Relaxed structures: R-3m Sb2Te3(0001) on P-3m1 MgCl2(0001)

3 cells of Sb2Te3(0001) on 4 of MgCl2(0001), with [1-100] along [11-20]; the film is strained by −2.5% and −2.5% in the plane and +2.7% along its normal. The learned potential PET-MAD placed the film on the substrate, for up to three pairs of terminations. DFT then relaxed up to 6 Å on each side of the interface, with the rest of the substrate held and the rest of the film rigid, and the same atoms of each slab alone.

The interface (32 Cl, 16 Mg, 18 Sb and 27 Te atoms), relaxed in r2SCAN+rVV10:
93
Lattice="7.2295 0 0 -3.6148 6.261 0 0 0 67.2" pbc="T T F"
Cl 1.804 1.04 7.318
Cl 5.419 1.04 7.318
Cl -0.004 4.17 7.318
Cl 3.611 4.17 7.318
Mg 1.801 3.126 8.696
Mg 5.416 3.126 8.696
Mg -0.007 6.256 8.696
Mg 3.608 6.256 8.696
Cl -0.005 2.082 10.061
Cl 3.61 2.082 10.061
Cl -1.812 5.213 10.061
Cl 1.802 5.213 10.061
Cl 1.807 1.044 13.154
Cl 5.422 1.044 13.154
Cl 0 4.174 13.154
Cl 3.615 4.174 13.154
Mg 0 0 14.52
Mg 3.615 0 14.52
Mg -1.807 3.13 14.52
Mg 1.807 3.13 14.52
Cl 0 2.087 15.886
Cl 3.615 2.087 15.886
Cl -1.807 5.218 15.886
Cl 1.807 5.218 15.886
Cl 1.807 1.044 18.999
Cl 5.422 1.044 18.999
Cl 0 4.174 18.999
Cl 3.615 4.174 18.999
Mg 0 0 20.365
Mg 3.615 0 20.365
Mg -1.807 3.13 20.365
Mg 1.807 3.13 20.365
Cl 0 2.087 21.731
Cl 3.615 2.087 21.731
Cl -1.807 5.218 21.731
Cl 1.807 5.218 21.731
Cl 1.819 1.041 24.795
Cl 5.431 1.045 24.798
Cl 0.005 4.175 24.796
Cl 3.628 4.177 24.796
Mg 3.619 0.005 26.17
Mg -1.791 3.133 26.172
Mg 1.818 3.131 26.16
Mg -3.606 6.256 26.169
Cl 0.022 2.075 27.532
Cl 3.632 2.102 27.533
Cl 1.8 5.216 27.526
Cl -1.799 5.218 27.551
Te 2.878 1.008 31.085
Te -0.737 3.123 31.085
Te 2.908 5.195 31.088
Sb 5.3 1.022 32.814
Sb 1.685 3.109 32.815
Sb -1.929 5.196 32.825
Te 0.476 1.026 34.842
Te 4.091 3.105 34.842
Te 0.484 5.196 34.844
Sb 2.892 1.021 36.867
Sb -0.723 3.108 36.867
Sb 2.892 5.195 36.867
Te 5.298 1.023 38.614
Te 1.683 3.11 38.614
Te -1.932 5.197 38.614
Te 0.481 1.023 41.723
Te 4.096 3.11 41.723
Te 0.481 5.197 41.723
Sb 2.892 1.022 43.467
Sb -0.722 3.109 43.467
Sb 2.892 5.196 43.467
Te 5.299 1.023 45.495
Te 1.684 3.11 45.495
Te -1.931 5.197 45.495
Sb 0.482 1.021 47.524
Sb 4.097 3.108 47.524
Sb 0.482 5.195 47.524
Te 2.888 1.023 49.271
Te -0.727 3.11 49.271
Te 2.888 5.197 49.271
Te 5.301 1.023 52.38
Te 1.686 3.11 52.38
Te -1.929 5.197 52.38
Sb 0.482 1.022 54.124
Sb 4.097 3.109 54.124
Sb 0.483 5.196 54.124
Te 2.892 1.024 56.146
Te -0.723 3.111 56.146
Te 2.892 5.198 56.146
Sb 5.308 1.023 58.17
Sb 1.693 3.11 58.17
Sb -1.922 5.197 58.17
Te 0.484 1.023 59.908
Te 4.099 3.11 59.908
Te 0.484 5.197 59.908

The strained slab of R-3m Sb2Te3(0001) alone (18 Sb and 27 Te atoms), relaxed in r2SCAN+rVV10:
45
Lattice="7.2295 0 0 -3.6148 6.261 0 0 0 43.2" pbc="T T F"
Te 2.885 1.018 7.188
Te -0.73 3.107 7.187
Te 2.887 5.194 7.188
Sb 5.299 1.025 8.927
Sb 1.685 3.112 8.926
Sb -1.93 5.198 8.928
Te 0.478 1.025 10.95
Te 4.091 3.11 10.951
Te 0.477 5.194 10.951
Sb 2.891 1.021 12.971
Sb -0.724 3.108 12.971
Sb 2.891 5.195 12.971
Te 5.296 1.023 14.719
Te 1.682 3.11 14.719
Te -1.933 5.197 14.719
Te 0.48 1.022 17.827
Te 4.094 3.11 17.827
Te 0.48 5.197 17.827
Sb 2.891 1.021 19.572
Sb -0.724 3.108 19.572
Sb 2.891 5.195 19.572
Te 5.298 1.022 21.599
Te 1.683 3.109 21.599
Te -1.932 5.196 21.599
Sb 0.481 1.021 23.628
Sb 4.096 3.108 23.628
Sb 0.481 5.195 23.628
Te 2.887 1.023 25.376
Te -0.728 3.11 25.376
Te 2.887 5.197 25.376
Te 5.299 1.022 28.484
Te 1.684 3.11 28.484
Te -1.93 5.197 28.484
Sb 0.481 1.021 30.229
Sb 4.096 3.108 30.229
Sb 0.481 5.195 30.229
Te 2.89 1.024 32.25
Te -0.725 3.111 32.25
Te 2.89 5.197 32.25
Sb 5.307 1.022 34.274
Sb 1.692 3.109 34.274
Sb -1.923 5.196 34.274
Te 0.483 1.023 36.013
Te 4.098 3.11 36.013
Te 0.483 5.197 36.013
